Relaxed structures from a DFT study of interstitial Cu at the Lomer edge dislocation in Ge (Fd-3m)

They can include metastable forms and reference structures, such as a clean host or a free molecule. Learned potentials proposed many of the starting structures, and made any amorphous part.

The defect in the dipole's cell (CuGe560, charge -1), relaxed in r2SCAN:
561
Lattice="19.962 -20.1924 -2.0262 19.9653 20.1924 1.9898 0 0 16.0607" pbc="T T T"
Ge 34.777 -4.986 -0.059
Ge 37.664 -0.642 -0.072
Ge 20.1 -17.994 0.013
Ge 22.193 -16.557 -0.009
Ge 18.225 -16.501 0.002
Ge 20.503 -12.258 -0.013
Ge 24.512 -12.264 -0.02
Ge 16.593 -12.207 -0.011
Ge 12.661 -12.088 -0.011
Ge 10.644 -10.766 -0.01
Ge 14.664 -10.763 -0.012
Ge 18.565 -10.789 -0.013
Ge 22.51 -10.812 -0.018
Ge 26.575 -10.845 -0.025
Ge 8.64 -6.772 -0.008
Ge 12.639 -6.77 -0.011
Ge 16.517 -6.606 -0.013
Ge 20.393 -6.492 -0.017
Ge 24.422 -6.456 -0.023
Ge 28.536 -6.329 -0.03
Ge 32.624 -6.333 -0.041
Ge 10.638 -5.474 -0.01
Ge 6.775 -5.263 -0.008
Ge 14.504 -5.263 -0.012
Ge 18.355 -5.056 -0.015
Ge 22.333 -5.035 -0.02
Ge 26.387 -4.961 -0.024
Ge 30.571 -4.801 -0.033
Ge 9.399 -1.308 -0.009
Ge 11.891 -1.31 -0.011
Ge 1.643 -0.752 -0.001
Ge 5.644 -0.821 -0.006
Ge 15.653 -0.82 -0.015
Ge 19.684 -0.747 -0.019
Ge 23.719 -0.696 -0.02
Ge 33.165 -0.689 -0.034
Ge 27.825 -0.561 -0.027
Cu 35.301 -1.275 0.869
Ge 34.843 -3.522 1.941
Ge 19.728 -19.411 2.012
Ge 18.387 -15.103 2.013
Ge 22.36 -15.135 2
Ge 20.42 -13.675 2
Ge 24.444 -13.722 1.991
Ge 16.529 -13.575 2
Ge 10.643 -9.428 1.998
Ge 14.662 -9.423 1.996
Ge 18.561 -9.395 1.995
Ge 22.504 -9.363 1.991
Ge 26.569 -9.349 1.984
Ge 30.599 -9.343 1.979
Ge 8.627 -8.104 2
Ge 12.655 -8.102 1.997
Ge 16.586 -7.977 1.995
Ge 20.491 -7.917 1.992
Ge 24.504 -7.917 1.987
Ge 28.575 -7.834 1.983
Ge 10.64 -4.172 1.998
Ge 6.865 -3.9 2
Ge 14.418 -3.901 1.996
Ge 18.169 -3.639 1.991
Ge 22.143 -3.604 1.987
Ge 26.229 -3.505 1.985
Ge 30.487 -3.304 1.999
Ge 8.868 -2.595 1.998
Ge 12.414 -2.6 1.998
Ge 5.186 -2.214 2.002
Ge 16.097 -2.217 1.993
Ge 20.045 -2.152 1.99
Ge 24.051 -2.112 1.989
Ge 28.186 -1.978 1.985
Ge 32.805 -2.043 2.02
Ge 37.303 -2.036 1.995
Ge 8.28 1.974 2.001
Ge 13.016 1.971 1.994
Ge 4.125 2.119 2.011
Ge 17.182 2.113 1.988
Ge 21.199 2.156 1.987
Ge 25.153 2.219 1.984
Ge 36.133 2.271 2.013
Ge 28.845 2.598 1.98
Ge 32.408 2.597 2.001
Ge 10.646 3.242 1.997
Ge 6.313 3.506 2.004
Ge 14.986 3.497 1.992
Ge 19.095 3.604 1.989
Ge 23.078 3.642 1.986
Ge 26.836 3.899 1.981
Ge 34.408 3.911 1.985
Ge 30.624 4.167 1.98
Ge 8.623 7.825 1.999
Ge 12.664 7.822 1.994
Ge 16.743 7.918 1.99
Ge 20.758 7.922 1.986
Ge 24.664 7.979 1.984
Ge 28.598 8.101 1.981
Ge 10.642 9.333 1.995
Ge 14.673 9.341 1.991
Ge 18.744 9.368 1.987
Ge 22.69 9.398 1.984
Ge 26.591 9.423 1.983
Ge 24.727 13.585 1.984
Ge 16.805 13.727 1.987
Ge 20.85 13.691 1.984
Ge 18.898 15.14 1.965
Ge 22.884 15.133 1.984
Ge 20.078 -18.014 4.016
Ge 22.175 -16.571 4.003
Ge 18.188 -16.541 4.002
Ge 20.503 -12.255 4.008
Ge 24.512 -12.263 3.999
Ge 16.59 -12.205 4.007
Ge 12.659 -12.087 4.006
Ge 10.643 -10.765 4.006
Ge 14.662 -10.762 4.005
Ge 18.564 -10.788 4.003
Ge 22.51 -10.81 4.001
Ge 26.575 -10.845 3.993
Ge 8.642 -6.772 4.007
Ge 12.639 -6.77 4.004
Ge 16.517 -6.605 4.003
Ge 20.393 -6.491 3.999
Ge 24.424 -6.455 3.995
Ge 28.534 -6.335 4.001
Ge 32.643 -6.313 3.977
Ge 10.639 -5.474 4.006
Ge 6.776 -5.263 4.008
Ge 14.504 -5.263 4.004
Ge 18.355 -5.056 4
Ge 22.334 -5.034 3.996
Ge 26.39 -4.961 3.995
Ge 34.807 -4.945 3.995
Ge 30.568 -4.811 4.004
Ge 9.396 -1.308 4.007
Ge 11.889 -1.31 4.005
Ge 5.636 -0.821 4.011
Ge 15.653 -0.82 4
Ge 1.619 -0.747 4.021
Ge 19.682 -0.747 3.998
Ge 23.716 -0.695 3.996
Ge 27.816 -0.557 3.993
Ge 33.377 -0.572 3.976
Ge 37.545 -0.647 4.019
Ge 7.864 0.56 4.008
Ge 13.424 0.557 4.002
Ge 3.767 0.705 4.016
Ge 17.529 0.698 3.997
Ge 21.563 0.751 3.995
Ge 25.592 0.824 3.994
Ge 35.632 0.825 3.975
Ge 29.36 1.304 3.987
Ge 31.855 1.303 3.997
Ge 10.646 4.777 4.005
Ge 6.446 4.964 4.013
Ge 14.85 4.957 4
Ge 18.912 5.037 3.996
Ge 22.892 5.06 3.993
Ge 26.747 5.263 3.989
Ge 34.482 5.273 3.992
Ge 30.616 5.472 3.987
Ge 8.599 6.313 4.008
Ge 12.692 6.309 4.002
Ge 16.819 6.454 3.998
Ge 20.853 6.495 3.994
Ge 24.733 6.606 3.99
Ge 28.614 6.768 3.989
Ge 32.612 6.775 3.988
Ge 14.67 10.841 3.999
Ge 18.743 10.82 3.995
Ge 22.688 10.794 3.992
Ge 26.589 10.765 3.99
Ge 24.662 12.213 3.991
Ge 16.735 12.266 3.996
Ge 20.753 12.268 3.994
Ge 12.657 12.358 4.001
Ge 19.134 16.541 3.982
Ge 23.08 16.549 3.994
Ge 21.206 18.047 3.998
Ge 19.692 -19.433 6.011
Ge 18.367 -15.126 6.012
Ge 22.351 -15.145 6.01
Ge 20.406 -13.69 6.008
Ge 24.437 -13.729 6.003
Ge 16.524 -13.582 6.012
Ge 10.642 -9.427 6.014
Ge 14.661 -9.421 6.012
Ge 18.56 -9.393 6.01
Ge 22.505 -9.36 6.007
Ge 26.569 -9.35 6.003
Ge 30.605 -9.338 5.992
Ge 8.627 -8.104 6.015
Ge 12.654 -8.101 6.012
Ge 16.586 -7.976 6.01
Ge 20.491 -7.917 6.007
Ge 24.506 -7.917 6.004
Ge 28.573 -7.838 6.004
Ge 10.64 -4.172 6.013
Ge 6.864 -3.9 6.016
Ge 14.419 -3.9 6.012
Ge 18.173 -3.639 6.007
Ge 22.153 -3.602 6.003
Ge 26.26 -3.497 6
Ge 34.955 -3.48 5.995
Ge 30.596 -3.25 5.992
Ge 8.867 -2.596 6.014
Ge 12.414 -2.599 6.013
Ge 5.182 -2.217 6.018
Ge 16.099 -2.217 6.009
Ge 20.05 -2.153 6.005
Ge 24.065 -2.11 6.004
Ge 37.156 -2.101 5.994
Ge 28.23 -1.973 5.998
Ge 32.971 -1.972 5.994
Ge 8.276 1.973 6.017
Ge 13.014 1.971 6.009
Ge 4.117 2.117 6.026
Ge 17.181 2.113 6.004
Ge 21.197 2.156 6.003
Ge 25.147 2.22 6
Ge 36.077 2.223 5.992
Ge 28.837 2.597 5.995
Ge 32.388 2.597 6
Ge 10.644 3.242 6.012
Ge 6.307 3.503 6.019
Ge 14.984 3.496 6.007
Ge 19.093 3.605 6.005
Ge 23.074 3.644 6.001
Ge 26.831 3.9 5.997
Ge 34.392 3.902 5.995
Ge 30.612 4.169 5.995
Ge 8.623 7.825 6.016
Ge 12.665 7.823 6.01
Ge 16.743 7.919 6.005
Ge 20.758 7.922 6.001
Ge 24.664 7.979 5.998
Ge 28.597 8.101 5.997
Ge 10.642 9.333 6.013
Ge 14.674 9.342 6.008
Ge 18.744 9.369 6.003
Ge 22.69 9.398 5.999
Ge 26.59 9.423 5.998
Ge 24.729 13.585 5.999
Ge 16.813 13.737 5.998
Ge 20.851 13.695 6.003
Ge 18.904 15.149 6.012
Ge 22.887 15.133 6.002
Ge 20.065 -18.029 8.016
Ge 22.165 -16.579 8.013
Ge 18.184 -16.545 8.018
Ge 20.499 -12.26 8.013
Ge 24.511 -12.265 8.009
Ge 16.59 -12.207 8.017
Ge 12.659 -12.088 8.019
Ge 10.643 -10.765 8.021
Ge 14.662 -10.764 8.018
Ge 18.563 -10.789 8.016
Ge 22.508 -10.814 8.011
Ge 26.573 -10.848 8.006
Ge 8.642 -6.772 8.023
Ge 12.64 -6.769 8.02
Ge 16.518 -6.604 8.018
Ge 20.396 -6.49 8.013
Ge 24.43 -6.452 8.009
Ge 28.554 -6.314 8.003
Ge 32.654 -6.31 7.994
Ge 10.639 -5.474 8.021
Ge 6.777 -5.263 8.024
Ge 14.505 -5.262 8.019
Ge 18.357 -5.056 8.015
Ge 22.338 -5.034 8.011
Ge 26.399 -4.957 8.008
Ge 34.812 -4.958 7.991
Ge 30.601 -4.781 7.999
Ge 9.394 -1.308 8.022
Ge 11.887 -1.309 8.02
Ge 5.63 -0.821 8.026
Ge 15.653 -0.82 8.015
Ge 1.607 -0.745 8.032
Ge 19.684 -0.747 8.012
Ge 23.718 -0.695 8.011
Ge 37.506 -0.689 8.002
Ge 27.824 -0.557 8.005
Ge 33.393 -0.557 8
Ge 7.859 0.558 8.023
Ge 13.423 0.557 8.017
Ge 3.757 0.702 8.031
Ge 17.529 0.698 8.012
Ge 21.564 0.751 8.01
Ge 25.594 0.823 8.007
Ge 35.625 0.824 7.996
Ge 29.362 1.307 8.004
Ge 31.856 1.306 8.004
Ge 10.645 4.775 8.02
Ge 6.443 4.962 8.027
Ge 14.85 4.956 8.015
Ge 18.911 5.037 8.011
Ge 22.891 5.06 8.008
Ge 26.745 5.263 8.004
Ge 34.478 5.265 8.003
Ge 30.612 5.473 8.003
Ge 8.597 6.311 8.023
Ge 12.692 6.308 8.017
Ge 16.819 6.454 8.014
Ge 20.852 6.496 8.01
Ge 24.731 6.607 8.006
Ge 28.611 6.769 8.005
Ge 32.609 6.771 8.001
Ge 14.674 10.845 8.014
Ge 18.742 10.825 8.008
Ge 22.689 10.793 8.007
Ge 26.589 10.765 8.006
Ge 24.663 12.212 8.007
Ge 16.735 12.275 8.009
Ge 20.755 12.268 8.01
Ge 12.664 12.366 8.014
Ge 19.1 16.591 8.013
Ge 23.075 16.55 8.01
Ge 21.199 18.041 8.015
Ge 19.696 -19.433 10.021
Ge 18.377 -15.116 10.017
Ge 22.358 -15.138 10.013
Ge 20.413 -13.683 10.019
Ge 24.441 -13.724 10.013
Ge 16.527 -13.579 10.025
Ge 10.643 -9.428 10.029
Ge 14.662 -9.422 10.025
Ge 18.561 -9.395 10.023
Ge 22.505 -9.363 10.018
Ge 26.571 -9.348 10.01
Ge 30.605 -9.338 10.006
Ge 8.628 -8.104 10.031
Ge 12.655 -8.102 10.027
Ge 16.587 -7.977 10.025
Ge 20.492 -7.917 10.021
Ge 24.507 -7.917 10.015
Ge 28.578 -7.833 10.005
Ge 10.64 -4.171 10.029
Ge 6.862 -3.9 10.031
Ge 14.419 -3.9 10.027
Ge 18.173 -3.639 10.022
Ge 22.154 -3.602 10.018
Ge 26.261 -3.496 10.014
Ge 34.951 -3.497 10
Ge 30.6 -3.248 10.006
Ge 8.867 -2.596 10.029
Ge 12.414 -2.599 10.028
Ge 5.18 -2.217 10.033
Ge 16.099 -2.217 10.024
Ge 20.051 -2.153 10.02
Ge 24.067 -2.11 10.018
Ge 37.146 -2.113 10
Ge 28.232 -1.972 10.011
Ge 32.973 -1.979 10.001
Ge 8.273 1.972 10.031
Ge 13.013 1.971 10.024
Ge 4.112 2.117 10.038
Ge 17.181 2.113 10.019
Ge 21.197 2.156 10.018
Ge 25.148 2.219 10.014
Ge 36.075 2.221 10.003
Ge 28.836 2.599 10.011
Ge 32.386 2.597 10.009
Ge 10.642 3.241 10.028
Ge 6.304 3.502 10.033
Ge 14.984 3.496 10.023
Ge 19.094 3.605 10.02
Ge 23.074 3.643 10.016
Ge 26.83 3.901 10.012
Ge 34.391 3.901 10.01
Ge 30.611 4.17 10.011
Ge 8.624 7.826 10.029
Ge 12.666 7.824 10.024
Ge 16.743 7.919 10.02
Ge 20.756 7.924 10.016
Ge 24.664 7.978 10.015
Ge 28.597 8.1 10.013
Ge 10.644 9.334 10.025
Ge 14.675 9.343 10.022
Ge 18.743 9.371 10.016
Ge 22.69 9.398 10.015
Ge 26.59 9.423 10.014
Ge 24.73 13.585 10.014
Ge 16.819 13.736 10.018
Ge 20.851 13.697 10.016
Ge 22.888 15.133 10.016
Ge 18.908 15.155 10.017
Ge 20.097 -18.001 12.006
Ge 22.188 -16.558 12.02
Ge 18.21 -16.525 12.026
Ge 20.502 -12.259 12.028
Ge 24.511 -12.265 12.022
Ge 16.592 -12.207 12.032
Ge 12.661 -12.088 12.034
Ge 10.644 -10.766 12.037
Ge 14.664 -10.763 12.033
Ge 18.565 -10.789 12.031
Ge 22.509 -10.812 12.026
Ge 26.575 -10.846 12.018
Ge 8.641 -6.772 12.038
Ge 12.639 -6.769 12.034
Ge 16.518 -6.605 12.032
Ge 20.395 -6.491 12.028
Ge 24.427 -6.454 12.022
Ge 28.544 -6.326 12.012
Ge 32.648 -6.317 12.011
Ge 10.639 -5.474 12.036
Ge 6.776 -5.263 12.038
Ge 14.505 -5.263 12.034
Ge 18.357 -5.056 12.03
Ge 22.337 -5.035 12.025
Ge 26.395 -4.959 12.02
Ge 34.807 -4.959 12.004
Ge 30.585 -4.802 12
Ge 9.394 -1.308 12.037
Ge 11.888 -1.309 12.035
Ge 5.63 -0.82 12.041
Ge 15.653 -0.82 12.03
Ge 1.608 -0.746 12.043
Ge 19.684 -0.748 12.027
Ge 23.718 -0.695 12.025
Ge 37.508 -0.695 12.006
Ge 27.822 -0.558 12.017
Ge 33.373 -0.572 12.014
Ge 7.86 0.558 12.038
Ge 13.423 0.556 12.032
Ge 3.759 0.704 12.045
Ge 17.529 0.697 12.027
Ge 21.564 0.751 12.025
Ge 25.594 0.823 12.022
Ge 35.619 0.805 11.998
Ge 29.359 1.308 12.019
Ge 31.852 1.303 12.011
Ge 10.646 4.776 12.034
Ge 6.444 4.963 12.039
Ge 14.85 4.957 12.029
Ge 18.911 5.037 12.026
Ge 22.891 5.06 12.023
Ge 26.747 5.262 12.021
Ge 34.48 5.269 12.014
Ge 30.614 5.472 12.02
Ge 8.598 6.311 12.035
Ge 12.692 6.309 12.031
Ge 16.819 6.454 12.028
Ge 20.852 6.496 12.024
Ge 24.733 6.606 12.022
Ge 28.613 6.768 12.022
Ge 32.611 6.772 12.017
Ge 14.675 10.844 12.029
Ge 18.745 10.822 12.025
Ge 22.689 10.795 12.023
Ge 26.589 10.765 12.022
Ge 24.663 12.213 12.022
Ge 16.74 12.27 12.025
Ge 20.754 12.27 12.023
Ge 12.664 12.364 12.027
Ge 19.096 16.588 12.024
Ge 23.073 16.552 12.024
Ge 21.195 18.041 12.026
Ge 19.806 -19.357 14.042
Ge 18.382 -15.112 14.039
Ge 22.358 -15.139 14.035
Ge 20.417 -13.679 14.036
Ge 24.443 -13.724 14.031
Ge 16.53 -13.577 14.041
Ge 10.643 -9.427 14.044
Ge 14.662 -9.422 14.041
Ge 18.561 -9.395 14.039
Ge 22.504 -9.363 14.034
Ge 26.568 -9.35 14.026
Ge 30.597 -9.346 14.018
Ge 8.627 -8.104 14.045
Ge 12.655 -8.102 14.042
Ge 16.587 -7.977 14.04
Ge 20.491 -7.918 14.036
Ge 24.504 -7.918 14.03
Ge 28.574 -7.836 14.021
Ge 10.639 -4.172 14.044
Ge 6.862 -3.9 14.046
Ge 14.42 -3.901 14.041
Ge 18.172 -3.64 14.037
Ge 22.151 -3.603 14.033
Ge 26.253 -3.5 14.028
Ge 34.928 -3.499 14.02
Ge 30.558 -3.286 14.004
Ge 8.867 -2.596 14.045
Ge 12.414 -2.6 14.042
Ge 5.18 -2.216 14.048
Ge 16.099 -2.217 14.039
Ge 20.049 -2.153 14.035
Ge 24.063 -2.111 14.033
Ge 37.148 -2.099 14.02
Ge 28.221 -1.977 14.023
Ge 32.899 -2.038 13.981
Ge 8.279 1.973 14.045
Ge 13.015 1.971 14.039
Ge 17.182 2.113 14.034
Ge 21.199 2.156 14.033
Ge 25.15 2.219 14.029
Ge 36.101 2.244 13.964
Ge 28.842 2.596 14.03
Ge 32.4 2.593 14.011
Ge 10.645 3.242 14.041
Ge 6.311 3.505 14.047
Ge 14.985 3.497 14.037
Ge 19.095 3.605 14.035
Ge 23.076 3.644 14.031
Ge 26.834 3.899 14.029
Ge 34.399 3.906 14.024
Ge 30.62 4.165 14.027
Ge 8.622 7.824 14.042
Ge 12.665 7.823 14.038
Ge 16.743 7.919 14.035
Ge 20.758 7.922 14.031
Ge 24.665 7.978 14.029
Ge 28.598 8.101 14.029
Ge 10.642 9.331 14.037
Ge 14.674 9.342 14.036
Ge 18.744 9.369 14.032
Ge 22.69 9.398 14.029
Ge 26.59 9.423 14.03
Ge 24.728 13.586 14.03
Ge 16.815 13.734 14.034
Ge 20.849 13.698 14.031
Ge 22.886 15.134 14.03
Ge 18.904 15.155 14.029
Ge 4.122 2.12 14.051
Ge 13.425 0.557 16.047
Ge 17.529 0.698 16.042
Ge 21.566 0.75 16.04
Ge 25.597 0.823 16.036
Ge 35.782 0.938 16.033
Ge 29.37 1.302 16.036
Ge 31.876 1.341 16.039
Ge 10.646 4.776 16.05
Ge 14.85 4.957 16.045
Ge 18.912 5.037 16.042
Ge 22.893 5.059 16.039
Ge 26.748 5.263 16.036
Ge 34.485 5.267 16.033
Ge 30.619 5.471 16.034
Ge 12.693 6.309 16.046
Ge 16.819 6.454 16.043
Ge 20.853 6.495 16.04
Ge 24.733 6.607 16.037
Ge 28.616 6.767 16.035
Ge 32.614 6.772 16.032
Ge 14.67 10.841 16.044
Ge 18.743 10.82 16.04
Ge 22.689 10.793 16.037
Ge 26.588 10.766 16.037
Ge 24.662 12.213 16.037
Ge 16.735 12.267 16.038
Ge 20.754 12.266 16.035
Ge 12.653 12.353 16.038
Ge 19.093 16.589 16.035
Ge 23.071 16.551 16.039
Ge 21.195 18.044 16.04
Ge 7.868 0.561 16.053
Ge 3.78 0.709 16.061
Ge 6.446 4.963 16.056
Ge 8.599 6.312 16.052
